Relaxed structures: amorphous Si55Mg40Ba5 oxynitride with 42% N

A learned potential made each cell by melting and quenching, and DFT then relaxed it at 0 K.

A cell of the glass, with its volume free (Ba2Mg18N24O34Si25), relaxed in r2SCAN+rVV10:
103
Lattice="10.7458 0 0 0 10.7458 0 0 0 10.7458" pbc="T T T"
Si 8.94 5.602 0.08
N 0.366 8.971 0.148
N 0.778 2.194 0.353
Si 3.184 5.603 0.369
N 6.955 0.818 0.528
O 4.131 1.19 0.639
Mg 6.533 4.827 0.75
Mg 7.331 7.946 0.678
Si 5.644 1.86 0.782
O 8.526 4.154 0.82
O 4.687 6.152 0.886
O 9.859 6.511 1.078
O 9.831 0.313 1.366
Si 0.476 1.253 1.694
O 2.338 5.215 1.731
Mg 10.295 8.235 1.837
Mg 8.013 0.137 2.19
O 8.331 8.765 2.249
N 1.66 0.114 2.251
Mg 9.385 3.576 2.438
Mg 3.665 0.722 2.512
O 5.659 2.148 2.465
Si 5.007 6.308 2.515
N 6.659 6.773 2.847
N 5.413 4.697 2.943
O 0.029 2.234 2.965
O 0.731 6.9 3.149
O 3.278 2.56 3.209
Si 2.148 5.992 3.162
N 3.602 7.043 3.171
N 4.686 9.862 3.287
Si 4.768 3.175 3.441
Si 7.743 7.936 3.529
O 10.586 9.101 3.746
Si 1.225 10.091 3.67
O 8.215 1.08 3.881
N 8.198 4.244 3.915
Si 6.81 5.224 3.916
Si 3.766 8.578 3.94
O 2.245 8.99 4.255
Mg 1.673 2.841 4.366
Si 10.599 7.546 4.438
N 2.007 4.948 4.457
O 7.087 9.05 4.468
N 8.916 7.179 4.588
Mg 10.067 1.204 4.707
Si 5.648 9.764 4.709
O 1.056 0.418 4.858
O 5.025 3.285 5.033
Si 7.659 1.001 5.423
Si 8.751 3.713 5.438
N 6.508 5.868 5.469
N 4.59 8.563 5.458
N 10.299 3.04 5.587
N 6.141 0.309 5.69
N 0.733 7.139 5.83
Si 1.854 5.746 5.909
Si 7.997 6.446 5.986
O 7.618 2.592 6.061
O 8.922 0.359 6.179
Mg 5.139 1.899 6.299
N 2.011 2.294 6.52
Mg 4.996 4.812 6.508
O 8.845 5.039 6.468
Mg 1.825 0.012 6.628
N 3.292 6.209 6.758
Si 3.948 7.801 6.845
Si 0.621 3.148 6.895
O 3.83 0.478 7.118
O 1.053 4.809 7.102
Si 0.999 8.183 7.187
O 0.204 9.552 7.15
O 2.568 8.726 7.254
O 8.178 7.243 7.392
Mg 5.497 10.076 7.5
Si 3.092 1.85 7.786
Mg 9.95 5.979 7.814
Mg 9.198 10.226 7.823
N 4.442 2.891 7.928
O 5.054 8.132 7.993
O 0.034 2.825 8.399
O 0.728 7.142 8.38
O 5.596 5.123 8.451
Mg 2.297 5.66 8.602
O 7.033 10.662 8.586
Mg 6.535 6.854 8.716
N 2.18 1.23 9.064
Ba 8.14 2.654 9.188
Si 4.82 3.9 9.243
N 10.031 0.527 9.374
Si 0.571 1.634 9.49
O 9.984 5.35 9.594
N 3.291 4.365 9.971
Si 6.969 10.272 10.184
O 2.399 6.786 10.344
Mg 0.401 7.056 10.319
N 7.466 6.275 10.412
Ba 2.995 9.525 10.427
O 8.441 9.47 10.441
N 5.751 3.244 10.537
O 5.937 9.076 10.538
Si 9.988 10.143 10.631
Mg 2.756 2.467 10.714

A cell of the glass, with its volume free (Ba2Mg18N24O32Si24), relaxed in r2SCAN+rVV10:
100
Lattice="10.6431 0 0 0 10.6431 0 0 0 10.6431" pbc="T T T"
O 8.593 7.353 0.057
N 6.052 8.703 0.24
O 10.035 9.93 0.231
Si 0.926 9.276 0.287
Mg 8.011 9.324 0.45
Mg 6.618 6.815 0.534
Mg 9.681 3.758 0.572
Mg 1.584 1.786 0.832
O 4.908 0.276 0.853
N 8.004 0.907 0.885
O 1.89 10.422 0.93
N 10.598 5.452 1.039
O 2.829 3.339 1.113
Si 9.78 6.915 1.107
N 0.613 7.882 1.238
Mg 4.465 2.125 1.277
N 7.449 4.354 1.402
Si 5.434 9.562 1.632
N 2.961 5.929 1.716
Si 1.29 6.311 1.774
Si 3.246 4.343 2.309
Si 7.688 0.57 2.509
O 9.446 3.093 2.546
N 4.958 4.028 2.531
N 6.029 6.738 2.5
O 4.19 8.989 2.513
Si 6.273 5.143 2.577
O 9.01 7.121 2.622
N 6.872 9.743 2.599
O 0.872 1.64 2.67
Si 7.875 3.371 2.752
Mg 4.098 7.136 2.959
O 3.804 1.666 3.171
N 6.916 1.99 3.166
O 9.148 0.548 3.309
Si 10.151 1.843 3.418
N 0.899 6.388 3.529
Mg 7.225 7.979 3.523
Ba 1.995 10.155 3.524
Si 5.728 3.077 3.855
N 2.572 4.079 3.855
N 7.07 4.346 3.934
Si 9.988 6.932 3.977
Si 3.307 2.563 4.461
Si 1.882 5.443 4.665
O 9.784 8.446 4.672
O 3.105 6.724 4.821
O 10.072 2.329 4.953
O 9.422 5.924 5.084
N 4.831 2.905 5.225
O 2.315 1.735 5.399
Mg 7.642 5.378 5.603
N 7.33 7.725 5.593
Si 8.658 8.783 5.925
O 2.543 9.309 5.882
Mg 0.937 2.944 6.037
Mg 8.659 1.767 6.135
N 1.243 4.94 6.117
Si 3.109 7.8 6.116
Ba 5.043 0.122 6.223
N 8.256 10.425 6.284
O 4.711 8.033 6.358
O 5.943 5.652 6.616
Mg 10.51 6.355 6.727
Si 6.132 7.274 6.764
O 7.533 3.433 6.899
Mg 5.343 3.762 7.012
N 2.157 7.245 7.374
N 9.621 8.505 7.408
Mg 1.113 9.356 7.439
N 0.036 0.462 7.743
O 9.86 3.003 7.746
O 4.515 2.01 7.78
O 8.992 5.55 7.821
Si 9.166 10.245 7.768
Mg 2.178 5.147 7.86
Si 8.574 3.997 8.025
O 1.675 2.663 8.084
N 6.551 7.765 8.331
Si 0.245 1.906 8.56
Si 3.302 2.553 8.671
O 3.666 4.163 8.685
Mg 8.476 7.311 8.654
O 4.883 10.015 8.863
Si 2.428 7.518 9.035
N 8.268 0.119 9.129
Si 5.418 8.527 9.306
O 4.053 7.525 9.465
N 1.73 8.993 9.453
O 8.056 3.835 9.58
O 1.976 6.077 9.632
Mg 6.322 0.73 9.978
O 3.02 1.629 9.956
N 10.452 1.995 10.224
Mg 3.357 10.377 10.157
O 5.78 5.28 10.286
Mg 3.742 5.419 10.312
Si 9.249 0.738 10.418
O 5.815 2.617 10.452
Si 6.671 3.955 10.553

A cell of the glass, with its volume free (Ba2Mg18N24O34Si25), relaxed in r2SCAN+rVV10:
103
Lattice="10.7553 0 0 0 10.7553 0 0 0 10.7553" pbc="T T T"
Si 9.517 2.08 0.021
O 4.118 10.568 0.001
Mg 3.95 2.093 0.102
O 1.779 5.027 0.114
N 9.829 5.782 0.139
O 4.045 6.332 0.056
N 0.707 10.099 0.148
O 6.388 4.691 0.185
O 8.024 2.687 0.439
Si 0.238 4.589 0.54
Si 0.544 8.387 0.485
N 7.421 7.313 0.758
O 2.111 1.713 0.923
Si 3.24 5.143 0.859
O 6.567 0.054 1.031
O 3.932 3.727 1.126
O 1.802 7.744 1.211
Si 0.796 0.616 1.257
Si 8.959 6.721 1.257
Si 4.989 10.525 1.32
N 10.138 1.544 1.513
N 10.032 8.013 1.707
Mg 6.756 5.44 1.861
Mg 3.55 7.77 1.916
Mg 7.085 9.007 1.935
Mg 7.925 1.169 2.108
O 0.322 4.338 2.119
O 4.38 1.037 2.178
O 4.995 9.128 2.202
O 3.286 5.8 2.389
Si 2.806 1.462 2.47
O 8.659 5.709 2.483
O 8.681 10.194 2.454
N 1.7 0.14 2.636
Si 9.473 8.948 3.049
Mg 10.446 2.879 3.158
Ba 1.035 6.41 3.482
O 7.28 2.205 3.577
Mg 3.906 4.237 3.55
N 2.78 2.532 3.713
O 2.731 8.565 3.74
N 8.283 8.126 3.933
Si 1.651 9.801 3.889
N 6.446 4.882 3.951
O 0.097 9.166 3.99
Mg 8.374 6.038 4.328
Si 7.374 3.495 4.513
Mg 4.521 9.29 4.462
O 5.785 7.473 4.656
O 6.366 10.064 4.662
N 0.363 2.139 4.908
N 9.035 3.832 4.943
Si 7.044 8.612 4.99
Si 2.003 1.807 5.077
Si 5.605 5.838 5.149
N 3.963 5.504 5.306
N 2.059 10.715 5.256
Si 9.749 2.396 5.787
Mg 6.866 0.924 5.929
O 8.824 1.094 6.025
O 6.762 3.043 6.016
O 9.091 6.59 6.142
N 2.829 2.384 6.419
Mg 3.489 7.229 6.389
N 4.09 9.165 6.475
N 7.338 8.494 6.644
Ba 9.905 9.541 6.559
Si 2.548 9.748 6.619
Mg 9.711 4.899 6.651
N 6.608 5.663 6.651
O 1.584 8.366 6.768
Mg 3.541 4.333 6.96
Si 7.76 6.926 7.124
O 10.095 3.076 7.33
Si 6.503 4.065 7.353
Mg 5.699 9.339 7.684
N 6.112 0.618 7.843
O 2 0.075 7.897
Si 2.45 1.728 7.864
N 5.058 3.513 7.924
O 3.394 6.199 8.119
N 0.108 5.406 8.306
Si 5.235 1.906 8.404
Mg 1.548 7.184 8.469
O 1.586 2.864 8.633
Si 0.19 3.697 8.625
O 7.562 3.775 8.635
N 8.272 6.789 8.756
O 3.675 1.567 8.953
N 5.644 7.781 9.138
Si 9.874 6.458 9.328
Si 4.125 7.129 9.347
O 2.943 8.262 9.392
N 10.708 7.96 9.623
Mg 7.095 0.36 9.707
O 9.095 0.909 9.722
O 7.799 9.275 9.683
Si 7.179 7.73 9.835
Mg 2.538 10.068 9.798
O 5.884 2.16 10.01
Mg 9.635 9.814 9.96
N 10.455 3.346 10.202
Si 6.95 3.469 10.172

A cell of the glass, with its volume free (Ba3Mg17N24O32Si24), relaxed in r2SCAN+rVV10:
100
Lattice="10.7279 0 0 0 10.7279 0 0 0 10.7279" pbc="T T T"
N 5.879 0.332 0.07
Si 2.516 7.862 0.082
N 9.769 4.831 0.196
Si 2.047 0.328 0.328
Si 9.854 0.852 0.331
Si 4.67 1.476 0.415
N 9.115 2.386 0.506
N 1.965 9.354 0.656
O 0.596 0.76 1.024
O 2.665 6.638 1.122
Mg 7.341 1.227 1.249
O 8.941 10.586 1.235
N 3.274 1.011 1.271
O 5.552 2.579 1.429
Si 9.997 3.666 1.435
O 6.438 5.599 1.382
Ba 7.198 8.534 1.386
Mg 10.686 9.338 1.523
Mg 4.437 6.044 1.631
O 9.678 7.708 1.612
O 0.823 3.335 1.677
Mg 2.798 9.92 2.5
Mg 7.52 4.917 2.841
Si 5.14 3.041 2.926
O 9.259 3.918 2.911
O 3.964 4.228 2.902
O 6.746 0.491 2.994
Mg 2.091 3.163 3.065
O 0.931 9.567 3.156
O 4.456 1.719 3.609
O 1.734 5.13 3.597
N 4.122 6.82 3.565
N 4.439 9.631 3.656
Si 5.362 0.295 3.829
O 6.397 3.562 3.761
Si 3.235 5.487 3.975
O 7.576 6.424 4.023
Ba 10.394 6.517 4.107
O 9.994 0.792 4.182
Si 0.227 10.243 4.426
Mg 7.997 0.724 4.521
Si 4.314 8.178 4.539
Mg 9.803 2.8 4.613
O 2.559 2.796 4.963
O 10.133 8.985 5.151
O 7.646 9.753 5.257
O 1.525 10.582 5.328
O 5.69 0.665 5.391
O 5.717 7.948 5.438
Si 6.944 6.803 5.453
Mg 4.03 1.731 5.707
O 8.266 2.24 5.729
Mg 6.686 3.317 5.719
N 3.213 5.237 5.727
N 0.207 3.835 5.876
N 3.161 8.3 5.899
Si 1.915 3.874 6.022
O 6.174 5.402 6.034
Si 8.763 8.952 6.067
Si 2.352 9.766 6.449
Mg 6.011 9.774 6.415
N 8.134 7.439 6.475
Si 4.707 4.899 6.757
Si 2.831 6.754 6.766
O 3.343 0.262 6.966
N 4.981 3.241 6.973
N 1.246 6.703 7.198
O 9.096 9.99 7.323
O 0.268 1.345 7.359
Mg 8.825 1.457 7.53
Si 0.236 3.107 7.474
N 1.936 3.463 7.705
N 4.167 6.18 7.786
N 1.343 9.425 7.848
O 5.44 9.968 8.231
Mg 3.235 2.045 8.291
Si 0.72 7.796 8.328
Si 0.798 0.264 8.508
O 7.166 1.159 8.51
N 9.643 3.238 8.49
Mg 7.888 7.372 8.478
Mg 6.042 2.756 8.759
N 9.843 7.941 8.907
Mg 3.63 9.851 8.894
Si 9.175 9.508 8.954
Si 4.773 6.74 9.311
Si 6.537 10.561 9.302
N 2.139 0.744 9.421
N 10.123 0.094 9.522
N 7.658 9.324 9.546
N 6.449 6.681 9.552
O 4.398 2.385 9.802
O 1.285 7.214 9.841
N 3.879 8.054 9.831
Si 8.894 3.692 9.924
N 7.212 3.969 9.852
Ba 1.991 4.484 10.23
O 4.621 5.32 10.382
Si 6.376 5.265 10.479
Mg 10.142 6.806 10.726

A cell of the glass, with its volume free (Ba2Mg18N24O34Si25), relaxed in r2SCAN+rVV10:
103
Lattice="10.7413 0 0 0 10.7413 0 0 0 10.7413" pbc="T T T"
Si 1.331 2.689 0.038
Si 6.256 5.27 0.038
Mg 0.825 5.28 0.261
N 7.329 3.982 0.404
Mg 4.283 1.287 0.528
O 0.022 3.565 0.574
O 1.622 9.856 0.74
N 3.415 7.704 0.849
Si 3.229 9.422 0.795
O 6.177 1.482 1.084
N 9.13 6.389 1.24
N 2.476 2.224 1.27
O 6.236 6.259 1.389
Mg 9.194 4.206 1.534
Si 6.794 2.884 1.587
O 10.291 0.787 1.737
O 1.067 6.53 1.739
Si 0.597 10.227 1.962
Si 7.689 6.542 2.151
Si 2.568 7.086 2.187
Si 10.339 7.224 2.194
N 4.149 9.984 2.168
O 8.387 2.502 2.254
N 10.361 8.915 2.29
Mg 3.785 3.891 2.446
Mg 5.333 8.081 2.355
O 7.358 8.077 2.579
N 5.798 3.601 2.766
O 3.31 5.769 2.842
Si 9.207 1.218 2.921
Si 1.98 1.901 2.898
O 8.139 0.029 3.019
N 1.636 0.171 3.185
O 0.846 2.947 3.381
N 7.936 5.327 3.422
Si 3.006 9.86 3.446
N 2.437 8.219 3.487
O 3.35 2.339 3.744
Mg 8.7 8.999 3.676
N 10.186 6.869 3.858
Ba 5.935 0.909 4.001
Si 6.696 4.262 4.039
O 5.343 7.572 4.342
O 9.826 1.451 4.442
Mg 0.603 8.464 4.474
Si 8.993 6.06 4.638
Mg 3.545 6.791 4.55
O 7.335 3.078 4.868
O 3.624 10.379 4.855
Mg 0.358 3.418 5.155
O 5.884 5.218 5.217
O 7.888 7.118 5.303
Si 6.282 6.864 5.426
N 9.7 9.513 5.391
Mg 3.382 2.735 5.627
Si 9.542 0.424 5.738
O 9.56 5.005 5.772
O 2.238 4.256 5.853
O 8.043 0.819 6.208
O 5.757 9.836 6.17
Si 4.311 10.547 6.343
N 3.083 6.907 6.419
O 1.253 8.812 6.35
Mg 7.995 2.719 6.592
N 4.46 1.483 6.711
Si 10.501 9.329 6.944
Si 2.445 5.433 7.012
N 10.323 2.995 7.078
O 6.084 6.89 7.05
N 10.53 0.34 7.196
Si 2.624 8.333 7.19
Mg 7.205 10.25 7.322
Si 10.185 4.666 7.37
Mg 5.641 4.934 7.452
N 3.397 9.802 7.548
N 0.808 5.692 7.591
N 6.511 3.205 7.902
Si 5.39 1.963 8.148
N 10.035 8.227 8.103
N 3.65 4.976 8.185
Si 10.48 1.727 8.297
O 9.124 4.938 8.546
Si 0.498 7.148 8.532
Si 6.309 7.435 8.624
O 6.131 0.557 8.68
O 2.04 7.79 8.681
O 7.119 8.838 8.709
Mg 2.713 0.692 8.82
Mg 4.99 9.71 8.909
O 9.042 1.759 9.125
O 4.838 7.833 9.111
Mg 7.997 3.446 9.272
N 1.051 1.718 9.409
N 4.164 2.303 9.378
Si 3.694 3.913 9.496
N 6.877 6.12 9.473
Mg 3.481 6.73 9.743
Mg 8.916 6.525 9.765
O 0.12 6.65 9.997
O 2.217 4.117 10.253
O 3.805 10.333 10.299
O 4.653 4.817 10.616
Ba 8.154 10.651 10.673

A cell of the glass, with its volume free (Ba2Mg18N24O32Si24), relaxed in r2SCAN+rVV10:
100
Lattice="10.6265 0 0 0 10.6265 0 0 0 10.6265" pbc="T T T"
Si 7.817 3.008 0.127
N 7.849 1.255 0.306
N 6.059 2.971 0.302
Mg 2.68 3.568 0.319
N 1.345 8.487 0.314
O 2.246 0.466 0.524
O 0.124 5.555 0.612
Si 6.096 1.245 0.66
O 0.722 3.009 0.715
Mg 9.65 7.257 0.942
N 5.215 8.031 1.031
O 5.732 5.498 1.138
Si 1.705 9.792 1.337
N 8.718 3.767 1.386
Si 10.421 4.17 1.35
Si 5.413 3.953 1.622
O 7.848 6.961 1.811
O 0.143 10.34 1.838
Si 6.225 6.968 1.872
N 3.816 3.615 1.996
Mg 4.751 9.7 2.143
O 6.082 0.723 2.198
Ba 2.333 6.643 2.167
Mg 8.295 0.816 2.276
N 2.592 9.408 2.715
O 10.255 7.741 2.838
O 0.253 4.509 2.887
N 6.326 3.7 2.994
Si 7.986 3.721 2.991
Si 10.12 9.359 3.007
O 8.544 9.744 3.019
O 5.93 6.81 3.498
Si 3.753 3.36 3.699
Mg 8.401 6.86 3.673
N 8.454 2.229 3.771
O 2.136 3.055 3.944
Mg 6.288 1.615 4.076
O 4.754 9.673 4.099
Si 0.93 4.048 4.285
N 8.429 4.793 4.329
Si 3.1 9.662 4.32
O 4.082 4.796 4.51
Mg 6.062 5.081 4.549
O 10.602 9.807 4.487
N 4.49 2.156 4.625
Mg 4.989 7.886 4.872
Mg 8.589 9.975 5.006
O 10.606 3.001 5.118
Si 8.957 3.294 5.055
O 7.93 8.107 5.148
O 1.342 5.327 5.15
Mg 0.654 0.913 5.255
O 3.037 8.262 5.299
N 2.571 0.221 5.471
N 7.162 0.604 5.695
Si 3.676 1.475 5.913
Mg 2.989 4.767 6.134
O 6.143 6.49 6.233
Ba 0.385 7.577 6.158
Si 7.038 7.941 6.506
N 9.791 0.451 6.705
O 2.814 2.755 6.697
N 8.488 2.952 6.656
Si 8.286 1.248 6.843
N 5.783 9.017 6.862
Si 6.129 0.073 6.959
Mg 3.631 9.412 6.996
N 4.628 0.855 7.246
O 8.252 7.941 7.587
N 6.193 4.134 7.686
N 3.876 5.735 7.701
Si 5.545 5.708 7.713
Si 7.86 4.003 7.826
O 8.624 5.464 7.83
Si 0.116 0.231 8.087
N 7.301 0.759 8.21
Si 2.123 2.755 8.24
O 0.707 9.333 8.202
N 1.323 1.31 8.534
Mg 5.226 2.523 8.474
N 1.482 4.283 8.496
N 1.459 6.916 8.592
Si 7.989 6.797 8.737
Si 2.542 5.625 8.765
N 6.3 6.687 8.942
O 3.19 9.154 8.914
Mg 10.567 5.59 9.221
O 3.424 2.575 9.323
O 8.384 3.444 9.314
Si 1.697 8.436 9.284
O 9.754 0.352 9.455
Mg 3.298 0.49 9.485
Si 8.118 0.146 9.608
O 9.136 6.882 9.801
Mg 5.783 8.942 9.91
O 7.642 9.336 10.039
O 3.134 5.48 10.336
Mg 4.819 6.429 10.334
O 5.155 0.303 10.372
Mg 0.564 1.269 10.566
